Relaxed structures: P4/mmm TiAl(110) on Pmn21 AgCu2PS4(010)

6 cells of TiAl(110) on 2 of AgCu2PS4(010), with [1-10] along [100]; the film is strained by +0.9% and −4.5% in the plane and +2.0% along its normal. The learned potential PET-MAD placed the film on the substrate, for up to three pairs of terminations. DFT then relaxed up to 6 Å on each side of the interface, with the rest of the substrate held and the rest of the film rigid, and the same atoms of each slab alone.

The interface (12 Ag, 36 Al, 24 Cu, 12 P, 48 S and 36 Ti atoms), relaxed in r2SCAN+rVV10:
168
Lattice="0 7.5813 0 -12.296 0 0 0 0 43.2" pbc="T T F"
S -6.962 2.127 7.067
S -0.814 2.127 7.067
S -6.961 5.477 7.079
S -0.813 5.477 7.079
S -10.281 3.796 7.575
S -4.133 3.796 7.575
Cu -9.032 1.991 7.866
Cu -2.884 1.991 7.866
Cu -9.034 5.6 7.871
Cu -2.886 5.6 7.871
P -6.2 3.799 7.974
P -0.052 3.799 7.974
Ag -6.213 0.015 8.308
Ag -0.065 0.015 8.308
S -9.833 0.005 8.49
S -3.685 0.005 8.49
Ag -9.222 3.795 10.043
S -6.677 3.792 10.035
Ag -3.074 3.795 10.043
S -0.529 3.792 10.035
P -9.245 0.003 10.485
P -3.097 0.003 10.485
S -7.184 -0.001 10.679
S -1.036 -0.001 10.679
Cu -12.283 1.934 11.208
Cu -6.135 1.934 11.208
Cu -12.289 5.644 11.214
Cu -6.141 5.644 11.214
S -10.017 1.702 11.382
S -3.869 1.702 11.382
S -10.021 5.887 11.382
S -3.873 5.887 11.382
S -6.934 2.115 13.374
S -0.786 2.115 13.374
S -6.934 5.466 13.374
S -0.786 5.466 13.374
Cu -9.191 1.875 13.518
Cu -3.043 1.875 13.518
Cu -9.191 5.706 13.518
Cu -3.043 5.706 13.518
S -10.262 3.791 14.112
S -4.114 3.791 14.112
P -6.172 3.791 14.319
P -0.024 3.791 14.319
Ag -12.283 0 14.565
Ag -6.136 0 14.565
S -9.785 0 14.666
S -3.637 0 14.666
S -6.711 3.791 16.32
S -0.563 3.791 16.32
Ag -9.209 3.791 16.422
Ag -3.062 3.791 16.422
P -9.246 0 16.667
P -3.098 0 16.667
S -7.188 0 16.875
S -1.04 0 16.875
Cu -12.265 1.916 17.468
Cu -6.117 1.916 17.468
Cu -12.265 5.666 17.468
Cu -6.117 5.666 17.468
S -10.008 1.676 17.612
S -3.86 1.676 17.612
S -10.008 5.906 17.612
S -3.86 5.906 17.612
Cu -9.045 1.893 19.648
S -0.841 2.134 19.628
S -0.852 5.438 19.556
S -6.778 2.114 19.703
S -6.796 5.484 19.696
Cu -9.092 5.632 19.702
Cu -3.128 1.871 19.779
Cu -3.133 5.721 19.776
S -10.184 3.743 20.276
P -12.288 3.813 20.493
P -6.046 3.803 20.631
S -3.998 3.795 20.625
S -4.03 0 20.79
S -9.097 7.564 20.89
Ag -0.708 7.523 20.999
Ag -6.476 0.018 21.599
P -10.81 0.233 22.006
Ag -9.079 4.485 22.43
P -2.842 7.56 22.488
S -0.163 3.966 22.617
S -6.663 3.804 22.713
Cu -11.05 2.242 22.842
Cu -11.511 5.99 23.023
S -3.633 1.684 23.578
S -3.606 5.846 23.573
Ag -2.227 3.727 23.937
Cu -5.77 2.023 24.166
Cu -5.739 5.513 24.174
S -7.102 7.556 24.163
S -0.393 7.519 24.495
S -9.878 1.938 24.742
S -9.874 5.571 24.698
Ti -7.737 1.749 25.912
Ti -7.734 5.766 25.906
Ti -12.008 1.741 26.031
Ti -3.632 1.956 26.001
Al -5.774 3.757 26.041
Ti -3.63 5.548 25.999
Ti -12.014 5.753 26.041
Al -5.621 7.54 26.075
Al -9.869 3.756 26.246
Al -1.587 3.748 26.337
Al -9.865 7.546 26.279
Al -1.773 7.543 26.3
Al -5.777 1.867 28.067
Ti -7.787 3.754 28.057
Al -5.777 5.636 28.069
Ti -11.85 7.542 28.146
Ti -7.79 7.542 28.058
Ti -3.756 7.54 28.071
Al -9.825 1.858 28.184
Al -1.649 1.856 28.16
Ti -11.844 3.749 28.172
Ti -3.782 3.752 28.15
Al -9.826 5.646 28.183
Al -1.651 5.643 28.157
Al -5.766 3.751 30.144
Al -5.761 7.541 30.121
Al -1.665 7.541 30.147
Ti -11.893 1.849 30.193
Ti -3.723 1.847 30.161
Ti -7.786 1.854 30.173
Al -1.657 3.75 30.162
Al -9.829 3.75 30.168
Ti -7.787 5.648 30.172
Ti -11.891 5.651 30.192
Ti -3.723 5.653 30.161
Al -9.828 7.541 30.167
Al -9.851 1.855 32.195
Al -5.753 1.855 32.195
Al -1.654 1.855 32.195
Ti -11.9 3.75 32.19
Ti -7.801 3.75 32.19
Ti -3.702 3.75 32.19
Al -9.851 5.646 32.195
Al -5.753 5.646 32.195
Al -1.654 5.646 32.195
Ti -11.9 7.541 32.19
Ti -7.801 7.541 32.19
Ti -3.702 7.541 32.19
Ti -11.901 1.855 34.207
Ti -7.803 1.855 34.207
Ti -3.704 1.855 34.207
Al -9.852 3.75 34.225
Al -5.753 3.75 34.225
Al -1.655 3.75 34.225
Ti -11.901 5.645 34.207
Ti -7.803 5.645 34.207
Ti -3.704 5.645 34.207
Al -9.852 7.541 34.225
Al -5.753 7.541 34.225
Al -1.655 7.541 34.225
Al -9.854 1.855 36.197
Al -5.755 1.855 36.197
Al -1.656 1.855 36.197
Ti -11.903 3.75 36.212
Ti -7.805 3.75 36.212
Ti -3.706 3.75 36.212
Al -9.854 5.645 36.197
Al -5.755 5.645 36.197
Al -1.656 5.645 36.197
Ti -11.903 7.54 36.212
Ti -7.805 7.54 36.212
Ti -3.706 7.54 36.212

The strained slab of P4/mmm TiAl(110) alone (36 Al and 36 Ti atoms), relaxed in r2SCAN+rVV10:
72
Lattice="0 7.5813 0 -12.296 0 0 0 0 23.04" pbc="T T F"
Ti -11.9 1.847 6.499
Ti -7.801 1.847 6.498
Ti -3.703 1.847 6.499
Al -9.851 3.742 6.477
Al -5.752 3.742 6.477
Al -1.653 3.742 6.477
Ti -11.9 5.637 6.498
Ti -7.801 5.638 6.498
Ti -3.703 5.638 6.498
Al -9.851 7.533 6.476
Al -5.752 7.533 6.477
Al -1.653 7.533 6.477
Al -9.85 1.847 8.446
Al -5.752 1.847 8.446
Al -1.653 1.847 8.446
Al -9.85 5.637 8.446
Al -5.752 5.637 8.446
Al -1.653 5.637 8.446
Ti -11.899 3.742 8.495
Ti -7.801 3.742 8.495
Ti -3.702 3.742 8.495
Ti -11.899 7.533 8.495
Ti -7.801 7.533 8.495
Ti -3.702 7.533 8.496
Ti -11.899 1.847 10.507
Ti -7.801 1.847 10.507
Ti -3.702 1.847 10.507
Al -9.85 3.742 10.498
Al -5.751 3.742 10.498
Al -1.653 3.742 10.498
Ti -11.899 5.637 10.507
Ti -7.801 5.637 10.507
Ti -3.702 5.637 10.507
Al -9.85 7.533 10.498
Al -5.751 7.533 10.498
Al -1.653 7.533 10.498
Al -9.85 1.847 12.52
Al -5.751 1.847 12.52
Al -1.653 1.847 12.52
Ti -11.898 3.742 12.514
Ti -7.8 3.742 12.514
Ti -3.701 3.742 12.514
Al -9.85 5.637 12.52
Al -5.751 5.637 12.52
Al -1.653 5.637 12.52
Ti -11.898 7.533 12.514
Ti -7.8 7.533 12.514
Ti -3.701 7.533 12.514
Ti -11.9 1.846 14.531
Ti -7.801 1.846 14.531
Ti -3.703 1.846 14.531
Al -9.851 3.742 14.549
Al -5.752 3.742 14.549
Al -1.654 3.742 14.549
Ti -11.9 5.637 14.531
Ti -7.801 5.637 14.531
Ti -3.703 5.637 14.531
Al -9.851 7.532 14.549
Al -5.752 7.532 14.549
Al -1.654 7.532 14.549
Al -9.852 1.846 16.521
Al -5.754 1.846 16.521
Al -1.655 1.846 16.521
Ti -11.902 3.741 16.536
Ti -7.804 3.741 16.536
Ti -3.705 3.741 16.536
Al -9.852 5.637 16.521
Al -5.754 5.637 16.521
Al -1.655 5.637 16.521
Ti -11.902 7.532 16.536
Ti -7.804 7.532 16.536
Ti -3.705 7.532 16.536
